Relaxed structures: Pm-3m TmTl(111) on P63/mcm Sc5Si3(0001)

7 cells of TmTl(111) on 3 of Sc5Si3(0001), with [12-3] along [1-100]; the film is strained by −1.6% and −1.6% in the plane and +1.9% along its normal. The learned potential PET-MAD placed the film on the substrate, for up to three pairs of terminations. DFT then relaxed up to 6 Å on each side of the interface, with the rest of the substrate held and the rest of the film rigid, and the same atoms of each slab alone.

The interface (60 Sc, 36 Si, 42 Tl and 42 Tm atoms), relaxed in r2SCAN+rVV10:
180
Lattice="0 13.6526 0 -11.8235 -6.8263 0 0 0 38.4" pbc="T T F"
Si -10.334 -4.252 7.529
Si -6.395 -2.579 7.535
Sc -8.914 -1.783 7.508
Si -10.861 0.001 7.542
Sc -5.821 -0.001 7.495
Si -2.978 0.001 7.542
Sc -8.916 1.789 7.499
Sc -1.033 1.789 7.499
Si -6.393 2.574 7.529
Si -10.336 4.247 7.535
Si -2.454 4.247 7.535
Sc -4.973 5.043 7.508
Sc -9.762 6.825 7.495
Si -6.92 6.827 7.542
Sc -1.879 6.825 7.495
Sc -4.974 8.615 7.499
Si -2.452 9.401 7.529
Sc -1.032 11.869 7.508
Sc -7.886 -4.548 8.689
Sc -3.944 2.278 8.689
Sc -7.883 4.548 8.687
Sc 0 4.548 8.687
Sc -0.003 9.104 8.689
Sc -3.942 11.374 8.687
Si -4.792 0.001 10.245
Si -9.429 2.678 10.247
Si -1.547 2.678 10.247
Si -8.733 6.828 10.245
Si -0.851 6.828 10.245
Si -5.488 9.505 10.247
Sc -10.852 -5.143 10.271
Si -9.428 -2.676 10.254
Sc -6.912 -1.68 10.273
Sc -9.823 0.002 10.274
Sc -1.941 0.002 10.274
Sc -6.911 1.684 10.271
Si -5.487 4.15 10.254
Sc -10.853 5.147 10.273
Sc -2.971 5.147 10.273
Sc -5.882 6.829 10.274
Sc -2.969 8.51 10.271
Si -1.546 10.976 10.254
Sc -7.884 -4.551 11.69
Sc -3.944 -2.275 11.689
Sc -3.942 2.275 11.69
Sc -7.886 4.552 11.689
Sc -0.003 4.552 11.689
Sc -0.001 9.101 11.69
Sc -4.909 8.473 13.024
Si -10.263 -4.144 13.104
Sc -8.829 -1.651 13.144
Si -3.108 0.025 13.134
Sc -0.95 1.641 13.13
Si -10.289 4.114 13.138
Sc -4.902 5.17 13.125
Sc -9.917 6.82 13.126
Sc -2.007 6.8 13.091
Si -6.331 -2.723 13.237
Si -10.981 0.023 13.186
Sc -5.959 0.007 13.187
Sc -8.831 1.663 13.178
Si -6.312 2.702 13.223
Si -2.368 4.089 13.242
Si -7.092 6.83 13.189
Si -2.353 9.509 13.15
Sc -0.954 11.982 13.155
Sc -3.892 -2.209 14.505
Sc -7.989 -4.489 14.647
Sc -11.681 -2.265 14.595
Sc -7.999 4.51 14.595
Sc -11.75 2.266 14.707
Sc -3.953 2.226 14.751
Si -5.497 9.565 15.591
Sc -3.075 8.393 15.692
Si -1.474 2.728 15.783
Si -5.583 4.196 15.793
Sc -2.943 5.138 15.929
Sc -5.85 6.801 15.862
Si -0.836 6.777 15.895
Si -8.638 6.853 15.876
Si -1.627 10.818 15.897
Sc -10.818 -5.14 15.983
Si -4.76 -0.092 16.039
Sc -6.907 -1.719 16.05
Sc -1.947 -0.003 16.067
Sc -6.862 1.77 16.111
Sc -9.891 0.043 16.172
Sc -10.915 5.173 16.169
Si -9.448 -2.694 16.302
Si -9.427 2.792 16.295
Sc -3.975 11.076 17.335
Sc -0.108 4.49 17.497
Sc -7.941 4.839 17.588
Sc -6.847 9.048 17.808
Sc -1.034 8.698 17.885
Sc -4.857 4.487 18.328
Tl -2.433 2.832 18.431
Tl -4.07 7.513 18.442
Tl -9.342 7.705 18.537
Tl -1.245 11.655 18.592
Tm -4.459 0.582 18.789
Tl -6.201 -1.893 19.087
Tl -10.914 -0.161 19.118
Tl -6.819 2.51 19.094
Tm -9.112 -2.709 19.241
Tm -9.956 2.694 19.157
Tm -0.409 0.753 19.398
Tm -2.042 5.539 20.021
Tm -6.75 6.481 20.131
Tm -3.528 10.061 20.255
Tl -9.758 5.425 20.44
Tl -8.086 0.292 20.671
Tl -11.578 -3.424 20.925
Tl -1.009 8.351 20.995
Tl -6.579 9.414 21.024
Tl -2.873 -0.546 21.158
Tl -4.763 4.218 21.182
Tm -0.442 11.263 21.841
Tm -7.672 3.355 21.913
Tm -9.355 8.221 21.909
Tm -2.492 2.36 21.98
Tm -5.843 -1.351 22.098
Tm -4.105 7.327 22.112
Tm -10.728 -0.518 22.166
Tl -8.615 -2.558 23.076
Tl -0.209 0.462 23.107
Tl -5.336 1.501 23.12
Tl -10.298 2.432 23.095
Tl -1.88 5.341 23.195
Tl -6.998 6.319 23.212
Tl -3.479 10.216 23.294
Tm -11.444 -3.429 24.236
Tm -2.998 -0.504 24.236
Tm -8.066 0.471 24.236
Tm -4.687 4.372 24.236
Tm -9.755 5.347 24.236
Tm -1.309 8.273 24.236
Tm -6.376 9.248 24.236
Tl -5.813 -1.479 25.327
Tl -10.881 -0.504 25.327
Tl -2.435 2.422 25.327
Tl -7.503 3.397 25.327
Tl -4.124 7.298 25.327
Tl -9.192 8.273 25.327
Tl -0.746 11.198 25.327
Tm -8.629 -2.456 26.485
Tm -0.183 0.469 26.485
Tm -5.25 1.444 26.485
Tm -10.318 2.419 26.485
Tm -1.872 5.345 26.485
Tm -6.939 6.32 26.485
Tm -3.561 10.221 26.485
Tl -11.445 -3.43 27.565
Tl -2.999 -0.505 27.565
Tl -8.067 0.471 27.565
Tl -4.688 4.371 27.565
Tl -9.756 5.346 27.565
Tl -1.31 8.272 27.565
Tl -6.378 9.247 27.565
Tm -5.814 -1.484 28.759
Tm -10.882 -0.509 28.759
Tm -2.436 2.417 28.759
Tm -7.504 3.392 28.759
Tm -4.125 7.292 28.759
Tm -9.193 8.268 28.759
Tm -0.747 11.193 28.759
Tl -8.629 -2.457 30.148
Tl -0.183 0.468 30.148
Tl -5.251 1.444 30.148
Tl -10.318 2.419 30.148
Tl -1.873 5.344 30.148
Tl -6.94 6.319 30.148
Tl -3.562 10.22 30.148
Tm -11.445 -3.433 30.768
Tm -2.999 -0.507 30.768
Tm -8.067 0.468 30.768
Tm -4.688 4.369 30.768
Tm -9.756 5.344 30.768
Tm -1.31 8.27 30.768
Tm -6.378 9.245 30.768

The strained slab of Pm-3m TmTl(111) alone (42 Tl and 42 Tm atoms), relaxed in r2SCAN+rVV10:
84
Lattice="0 13.6526 0 -11.8235 -6.8263 0 0 0 25.6" pbc="T T F"
Tl -5.76 -1.482 6.942
Tl -10.827 -0.507 6.939
Tl -2.384 2.42 6.939
Tl -7.446 3.395 6.938
Tl -4.07 7.3 6.937
Tl -9.141 8.272 6.936
Tl -0.69 11.194 6.939
Tm -8.579 -2.464 7.989
Tm -0.137 0.459 7.986
Tm -5.2 1.433 7.988
Tm -10.263 2.407 7.99
Tm -1.823 5.337 7.989
Tm -6.889 6.314 7.986
Tm -3.508 10.215 7.989
Tl -11.395 -3.442 8.82
Tl -2.948 -0.515 8.838
Tl -8.013 0.458 8.836
Tl -4.639 4.361 8.82
Tl -9.704 5.336 8.816
Tl -1.257 8.261 8.822
Tl -6.325 9.237 8.822
Tm -5.758 -1.493 10.187
Tm -10.827 -0.518 10.185
Tm -2.381 2.411 10.185
Tm -7.448 3.387 10.184
Tm -4.069 7.285 10.184
Tm -9.137 8.259 10.183
Tm -0.689 11.186 10.185
Tl -8.576 -2.468 11.221
Tl -0.129 0.459 11.22
Tl -5.198 1.436 11.221
Tl -10.264 2.409 11.221
Tl -1.82 5.335 11.221
Tl -6.887 6.311 11.219
Tl -3.507 10.209 11.221
Tm -11.391 -3.447 12.308
Tm -2.946 -0.521 12.308
Tm -8.013 0.454 12.308
Tm -4.635 4.355 12.308
Tm -9.702 5.33 12.308
Tm -1.257 8.256 12.308
Tm -6.324 9.231 12.308
Tl -5.761 -1.496 13.398
Tl -10.828 -0.521 13.398
Tl -2.383 2.404 13.398
Tl -7.45 3.38 13.398
Tl -4.072 7.28 13.398
Tl -9.139 8.256 13.398
Tl -0.694 11.181 13.398
Tm -8.576 -2.474 14.556
Tm -0.131 0.452 14.556
Tm -5.198 1.427 14.556
Tm -10.265 2.402 14.556
Tm -1.82 5.328 14.556
Tm -6.887 6.303 14.556
Tm -3.509 10.204 14.556
Tl -11.392 -3.447 15.637
Tl -2.947 -0.522 15.637
Tl -8.014 0.453 15.637
Tl -4.636 4.354 15.637
Tl -9.703 5.329 15.637
Tl -1.258 8.255 15.637
Tl -6.325 9.23 15.637
Tm -5.762 -1.501 16.831
Tm -10.829 -0.526 16.831
Tm -2.384 2.399 16.831
Tm -7.451 3.375 16.831
Tm -4.073 7.275 16.831
Tm -9.14 8.25 16.831
Tm -0.695 11.176 16.831
Tl -8.576 -2.474 18.22
Tl -0.131 0.451 18.22
Tl -5.198 1.426 18.22
Tl -10.265 2.402 18.22
Tl -1.82 5.327 18.22
Tl -6.887 6.302 18.22
Tl -3.509 10.203 18.22
Tm -11.392 -3.45 18.84
Tm -2.947 -0.524 18.84
Tm -8.014 0.451 18.84
Tm -4.636 4.352 18.84
Tm -9.703 5.327 18.84
Tm -1.258 8.252 18.84
Tm -6.325 9.228 18.84

The interface (60 Sc, 36 Si, 42 Tl and 42 Tm atoms), relaxed in r2SCAN+rVV10:
180
Lattice="0 13.6526 0 -11.8235 -6.8263 0 0 0 38.4" pbc="T T F"
Si -10.334 -4.252 7.339
Si -6.395 -2.579 7.345
Sc -8.914 -1.783 7.318
Sc -5.821 -0.001 7.305
Sc -8.916 1.789 7.309
Sc -1.033 1.789 7.309
Si -6.393 2.574 7.339
Si -10.336 4.247 7.345
Si -2.454 4.247 7.345
Sc -4.973 5.043 7.318
Sc -9.762 6.825 7.305
Sc -1.879 6.825 7.305
Sc -4.974 8.615 7.309
Si -2.452 9.401 7.339
Sc -1.032 11.869 7.318
Si -10.861 0.001 7.352
Si -2.978 0.001 7.352
Si -6.92 6.827 7.352
Sc -7.886 -4.548 8.499
Sc -3.944 2.278 8.499
Sc -7.883 4.548 8.497
Sc 0 4.548 8.497
Sc -0.003 9.104 8.499
Sc -3.942 11.374 8.497
Sc -10.852 -5.143 10.081
Si -9.428 -2.676 10.064
Sc -6.912 -1.68 10.083
Sc -9.823 0.002 10.084
Si -4.792 0.001 10.055
Sc -1.941 0.002 10.084
Sc -6.911 1.684 10.081
Si -9.429 2.678 10.057
Si -1.547 2.678 10.057
Si -5.487 4.15 10.064
Sc -10.853 5.147 10.083
Sc -2.971 5.147 10.083
Si -8.733 6.828 10.055
Sc -5.882 6.829 10.084
Si -0.851 6.828 10.055
Sc -2.969 8.51 10.081
Si -5.488 9.505 10.057
Si -1.546 10.976 10.064
Sc -7.884 -4.551 11.499
Sc -3.944 -2.275 11.499
Sc -3.942 2.275 11.499
Sc -7.886 4.552 11.499
Sc -0.003 4.552 11.499
Sc -0.001 9.101 11.499
Sc -5.99 0.005 12.928
Si -3.127 -0.005 12.919
Sc -0.936 1.639 12.921
Si -6.352 2.697 12.93
Sc -4.879 5.169 12.916
Sc -9.881 6.841 12.902
Sc -0.975 11.99 12.892
Si -10.241 -4.136 12.961
Si -6.351 -2.694 12.966
Sc -8.854 -1.647 12.972
Si -11.022 0.007 13.028
Sc -8.875 1.669 12.961
Si -10.253 4.135 13.013
Si -2.372 4.1 12.991
Si -7.029 6.849 12.953
Sc -2.024 6.825 12.965
Sc -4.887 8.489 12.963
Si -2.383 9.542 13.053
Sc -11.756 -2.333 14.431
Sc -4.03 2.238 14.367
Sc -7.755 4.617 14.427
Sc -4.057 -2.243 14.453
Sc -7.843 9.098 14.484
Sc -0.041 9.1 14.562
Sc -10.859 5.339 15.542
Sc -1.967 0.01 15.582
Si -1.606 2.662 15.621
Sc -6.99 1.693 15.683
Sc -2.995 5.142 15.673
Si -1.645 11.035 15.717
Sc -9.839 0.057 15.833
Si -9.507 2.861 15.762
Si -0.826 6.694 15.762
Sc -2.976 8.5 15.811
Sc -10.877 -5.188 15.868
Sc -6.99 -1.638 15.884
Sc -5.8 6.818 15.898
Si -9.484 -2.735 15.965
Si -4.829 0.065 15.994
Si -5.437 4.065 15.983
Si -8.629 6.812 15.972
Si -5.479 9.565 16.085
Sc -3.702 2.277 17.333
Sc -7.813 4.362 17.37
Sc -3.849 -2.078 17.475
Sc -0.53 4.29 17.493
Sc -7.891 9.006 17.52
Sc -11.608 3.725 17.649
Tm -0.85 7.682 18.385
Tl -9.293 1.869 18.536
Tm -9.328 -1.761 18.647
Tm -6.475 0.423 18.686
Tm -1.177 -0.163 18.802
Tm -9.736 6.386 18.768
Tm -3.712 5.288 18.867
Tm -4.636 8.601 18.883
Tl -10.662 -4.535 19.11
Tl -6.453 -2.548 19.152
Tl -6.634 6.376 19.212
Tl -2.1 10.323 19.58
Tl -3.934 1.819 20.138
Tl -0.306 5.529 20.272
Tm -6.751 3.5 20.487
Tm -11.084 4.082 20.757
Tm -7.851 8.783 20.849
Tm -4.188 -1.333 20.883
Tm -1.133 2.688 21.038
Tm -9.367 0.282 21.126
Tm -2.63 7.499 21.309
Tl -8.582 5.65 21.773
Tl -9.977 -2.905 21.897
Tl -1.38 -0.367 21.986
Tl -6.529 0.784 22.023
Tl -3.606 4.54 22.015
Tl -5.002 9.466 22.061
Tl -11.736 1.654 22.271
Tm -5.741 6.519 22.867
Tm -10.575 -6.03 22.977
Tm -7.204 -2.12 23.035
Tm -2.16 10.552 23.157
Tm -3.81 1.688 23.264
Tm -8.858 2.825 23.279
Tm -0.501 5.519 23.346
Tl -4.412 -1.208 24.274
Tl -9.479 -0.232 24.274
Tl -1.034 2.693 24.274
Tl -6.101 3.668 24.274
Tl -11.168 4.644 24.274
Tl -2.723 7.569 24.274
Tl -7.79 8.544 24.274
Tm -10.042 -3.158 25.365
Tm -1.597 -0.232 25.365
Tm -6.664 0.743 25.365
Tm -11.731 1.718 25.365
Tm -3.286 4.644 25.365
Tm -8.353 5.619 25.365
Tm -4.975 9.519 25.365
Tl -10.605 -6.082 26.534
Tl -7.227 -2.181 26.534
Tl -3.849 1.72 26.534
Tl -8.916 2.695 26.534
Tl -0.471 5.621 26.534
Tl -5.538 6.596 26.534
Tl -2.16 10.497 26.534
Tm -4.416 -1.208 27.614
Tm -9.483 -0.233 27.614
Tm -1.038 2.693 27.614
Tm -6.105 3.668 27.614
Tm -11.172 4.643 27.614
Tm -2.727 7.569 27.614
Tm -7.794 8.544 27.614
Tl -10.047 -3.157 28.986
Tl -1.601 -0.231 28.986
Tl -6.669 0.744 28.986
Tl -11.736 1.719 28.986
Tl -3.291 4.645 28.986
Tl -8.358 5.62 28.986
Tl -4.98 9.521 28.986
Tm -10.608 -6.082 29.936
Tm -7.23 -2.181 29.936
Tm -3.852 1.719 29.936
Tm -8.919 2.695 29.936
Tm -0.473 5.62 29.936
Tm -5.541 6.595 29.936
Tm -2.163 10.496 29.936
Tl -4.413 -1.204 30.904
Tl -9.48 -0.228 30.904
Tl -1.035 2.697 30.904
Tl -6.102 3.672 30.904
Tl -11.169 4.647 30.904
Tl -2.724 7.573 30.904
Tl -7.791 8.548 30.904

The strained slab of Pm-3m TmTl(111) alone (42 Tl and 42 Tm atoms), relaxed in r2SCAN+rVV10:
84
Lattice="0 13.6526 0 -11.8235 -6.8263 0 0 0 25.6" pbc="T T F"
Tm -10.098 -3.168 6.976
Tm -1.653 -0.243 6.979
Tm -6.722 0.733 6.978
Tm -11.789 1.708 6.976
Tm -3.343 4.632 6.976
Tm -8.41 5.608 6.976
Tm -5.032 9.508 6.978
Tl -10.662 -6.094 7.424
Tl -7.284 -2.194 7.422
Tl -3.906 1.706 7.424
Tl -8.974 2.682 7.423
Tl -0.528 5.607 7.422
Tl -5.595 6.581 7.423
Tl -2.218 10.484 7.423
Tm -4.471 -1.211 8.828
Tm -9.538 -0.235 8.826
Tm -1.091 2.693 8.828
Tm -6.16 3.667 8.828
Tm -11.226 4.641 8.828
Tm -2.78 7.565 8.827
Tm -7.848 8.542 8.827
Tl -10.09 -3.157 10.057
Tl -1.646 -0.232 10.058
Tl -6.714 0.742 10.057
Tl -11.781 1.718 10.057
Tl -3.336 4.643 10.058
Tl -8.403 5.619 10.058
Tl -5.024 9.519 10.057
Tm -10.652 -6.085 11.103
Tm -7.273 -2.184 11.103
Tm -3.896 1.716 11.103
Tm -8.963 2.691 11.103
Tm -0.518 5.617 11.103
Tm -5.585 6.593 11.103
Tm -2.207 10.493 11.103
Tl -4.454 -1.205 12.218
Tl -9.521 -0.23 12.218
Tl -1.076 2.696 12.218
Tl -6.143 3.671 12.218
Tl -11.21 4.646 12.218
Tl -2.765 7.572 12.218
Tl -7.832 8.547 12.218
Tm -10.084 -3.155 13.309
Tm -1.639 -0.23 13.309
Tm -6.706 0.745 13.309
Tm -11.773 1.721 13.309
Tm -3.328 4.646 13.309
Tm -8.395 5.621 13.309
Tm -5.017 9.522 13.309
Tl -10.647 -6.079 14.478
Tl -7.269 -2.178 14.478
Tl -3.891 1.722 14.478
Tl -8.958 2.698 14.478
Tl -0.513 5.623 14.478
Tl -5.58 6.598 14.478
Tl -2.202 10.499 14.478
Tm -4.458 -1.205 15.558
Tm -9.525 -0.23 15.558
Tm -1.08 2.695 15.558
Tm -6.147 3.671 15.558
Tm -11.214 4.646 15.558
Tm -2.769 7.571 15.558
Tm -7.836 8.547 15.558
Tl -10.089 -3.154 16.93
Tl -1.644 -0.229 16.93
Tl -6.711 0.747 16.93
Tl -11.778 1.722 16.93
Tl -3.333 4.647 16.93
Tl -8.4 5.623 16.93
Tl -5.022 9.523 16.93
Tm -10.65 -6.079 17.88
Tm -7.272 -2.179 17.88
Tm -3.894 1.722 17.88
Tm -8.961 2.697 17.88
Tm -0.516 5.623 17.88
Tm -5.583 6.598 17.88
Tm -2.205 10.499 17.88
Tl -4.455 -1.201 18.848
Tl -9.523 -0.226 18.848
Tl -1.077 2.7 18.848
Tl -6.144 3.675 18.848
Tl -11.212 4.65 18.848
Tl -2.766 7.576 18.848
Tl -7.833 8.551 18.848

The interface (60 Sc, 36 Si, 42 Tl and 42 Tm atoms), relaxed in r2SCAN+rVV10:
180
Lattice="0 13.6526 0 -11.8235 -6.8263 0 0 0 38.4" pbc="T T F"
Sc -3.941 -2.27 6.877
Sc -7.882 4.556 6.877
Sc 0 4.557 6.877
Si -10.357 -4.112 8.207
Si -6.259 -2.627 8.217
Si -10.964 -0.09 8.212
Si -3.081 -0.09 8.212
Si -6.416 2.714 8.207
Si -10.201 4.199 8.217
Si -2.318 4.199 8.217
Si -7.022 6.736 8.212
Si -2.475 9.54 8.207
Sc -8.839 -1.722 8.409
Sc -5.913 0.031 8.402
Sc -8.894 1.692 8.412
Sc -1.011 1.692 8.412
Sc -4.898 5.104 8.409
Sc -9.854 6.858 8.402
Sc -1.972 6.858 8.402
Sc -4.952 8.518 8.412
Sc -0.957 11.93 8.409
Sc -7.884 -4.551 9.518
Sc -3.943 2.276 9.518
Sc -0.002 9.102 9.518
Sc -11.82 -2.276 9.724
Sc -7.879 4.551 9.724
Sc -3.938 11.377 9.724
Sc -10.858 -5.148 11.136
Si -9.402 -2.683 11.109
Sc -6.911 -1.671 11.134
Sc -9.815 -0.002 11.136
Si -4.796 0.025 11.105
Sc -1.933 -0.002 11.136
Sc -6.917 1.678 11.136
Si -9.444 2.661 11.105
Si -1.562 2.661 11.105
Si -5.461 4.143 11.109
Sc -10.852 5.156 11.134
Sc -2.97 5.156 11.134
Sc -5.874 6.824 11.136
Si -8.738 6.851 11.105
Si -0.855 6.851 11.105
Sc -2.976 8.504 11.136
Si -5.503 9.487 11.105
Si -1.52 10.97 11.109
Sc -7.882 -4.551 12.546
Sc -3.941 -2.275 12.546
Sc -3.941 2.275 12.546
Sc -7.882 4.551 12.546
Sc 0 4.551 12.546
Sc 0 9.102 12.546
Si -10.292 -4.142 13.95
Sc -4.904 5.154 13.929
Sc -4.872 8.456 13.929
Sc -8.818 -1.68 13.983
Si -3.105 -0.017 14.022
Sc -8.824 1.661 13.963
Sc -0.966 1.66 13.968
Si -6.348 2.694 14.009
Si -10.263 4.145 14.006
Si -2.36 4.146 14.035
Sc -9.921 6.823 13.978
Si -7.064 6.808 13.979
Sc -2.006 6.84 13.969
Si -2.374 9.525 14.025
Sc -0.954 11.983 13.998
Si -10.974 0.007 14.052
Sc -5.948 -0.016 14.073
Si -6.289 -2.75 14.211
Sc -3.972 2.319 15.389
Sc -8.087 -4.602 15.468
Sc -11.728 -2.3 15.46
Sc -11.748 2.335 15.494
Sc -7.948 4.538 15.517
Sc -3.823 11.396 15.624
Si -5.659 9.503 16.407
Sc -5.923 6.818 16.585
Sc -9.76 0.017 16.698
Si -1.571 2.817 16.661
Sc -3.011 5.243 16.699
Si -0.766 6.782 16.698
Sc -10.908 -5.134 16.83
Sc -1.934 0.009 16.754
Si -5.49 4.165 16.772
Sc -2.998 8.568 16.791
Sc -6.887 -1.679 16.889
Si -4.728 0.102 16.852
Sc -6.87 1.712 16.904
Sc -10.883 5.164 16.943
Si -9.489 -2.739 16.989
Si -9.408 2.705 17.135
Si -8.749 6.868 17.103
Si -1.482 10.838 17.103
Sc -3.697 2.56 18.267
Sc -11.772 1.842 18.444
Sc -7.8 9.1 18.493
Tm -7.683 4.749 18.667
Tl -4.806 10.427 18.712
Tm -0.159 4.502 18.76
Tl -8.813 -1.118 19.241
Tl -1.182 1.264 19.254
Tl -2.362 7.039 19.345
Tl -5.435 7.136 19.53
Tm -4.153 -0.301 19.612
Tl -5.965 2.495 19.813
Tl -10.801 4.196 19.811
Tm -10.264 7.066 20.028
Tm -8.798 1.724 20.144
Tm -2.123 10.321 20.1
Tl -2.949 4.125 20.751
Tl -9.712 -3.714 20.861
Tm -6.682 -2.575 20.934
Tl -11.601 1.114 21.468
Tl -1.405 -0.705 21.584
Tl -8.161 4.974 21.668
Tl -6.373 0.289 21.804
Tl -4.553 8.944 21.754
Tm -0.698 2.379 22.247
Tm -7.531 7.941 22.342
Tm -9.462 -0.962 22.445
Tm -2.465 6.734 22.467
Tm -5.597 3.286 22.621
Tm -4.041 -1.708 22.804
Tm -10.977 4.099 22.771
Tl -3.434 1.267 23.555
Tl -8.656 2.076 23.626
Tl -10.362 7.128 23.563
Tl -1.89 9.795 23.642
Tl -0.248 4.997 23.744
Tl -5.265 6.098 23.731
Tl -7.073 -2.769 23.895
Tm -9.786 -3.722 24.802
Tm -6.408 0.179 24.802
Tm -11.475 1.154 24.802
Tm -3.03 4.079 24.802
Tm -8.097 5.055 24.802
Tm -4.718 8.955 24.802
Tm -1.34 12.856 24.802
Tl -4.155 -1.772 25.892
Tl -9.223 -0.797 25.892
Tl -0.777 2.129 25.892
Tl -5.845 3.104 25.892
Tl -10.912 4.079 25.892
Tl -2.466 7.005 25.892
Tl -7.534 7.98 25.892
Tm -6.971 -2.749 27.05
Tm -3.592 1.152 27.05
Tm -8.66 2.127 27.05
Tm -0.214 5.052 27.05
Tm -5.282 6.028 27.05
Tm -10.349 7.003 27.05
Tm -1.903 9.928 27.05
Tl -9.787 -3.723 28.13
Tl -6.409 0.178 28.13
Tl -11.476 1.153 28.13
Tl -3.031 4.079 28.13
Tl -8.098 5.054 28.13
Tl -4.72 8.955 28.13
Tl -1.341 12.855 28.13
Tm -4.157 -1.777 29.324
Tm -9.224 -0.802 29.324
Tm -0.778 2.124 29.324
Tm -5.846 3.099 29.324
Tm -10.913 4.074 29.324
Tm -2.467 7 29.324
Tm -7.535 7.975 29.324
Tl -6.971 -2.75 30.714
Tl -3.593 1.151 30.714
Tl -8.66 2.126 30.714
Tl -0.214 5.052 30.714
Tl -5.282 6.027 30.714
Tl -10.349 7.002 30.714
Tl -1.904 9.928 30.714
Tm -9.787 -3.725 31.334
Tm -6.409 0.175 31.334
Tm -11.476 1.151 31.334
Tm -3.031 4.076 31.334
Tm -8.098 5.051 31.334
Tm -4.72 8.952 31.334
Tm -1.341 12.853 31.334
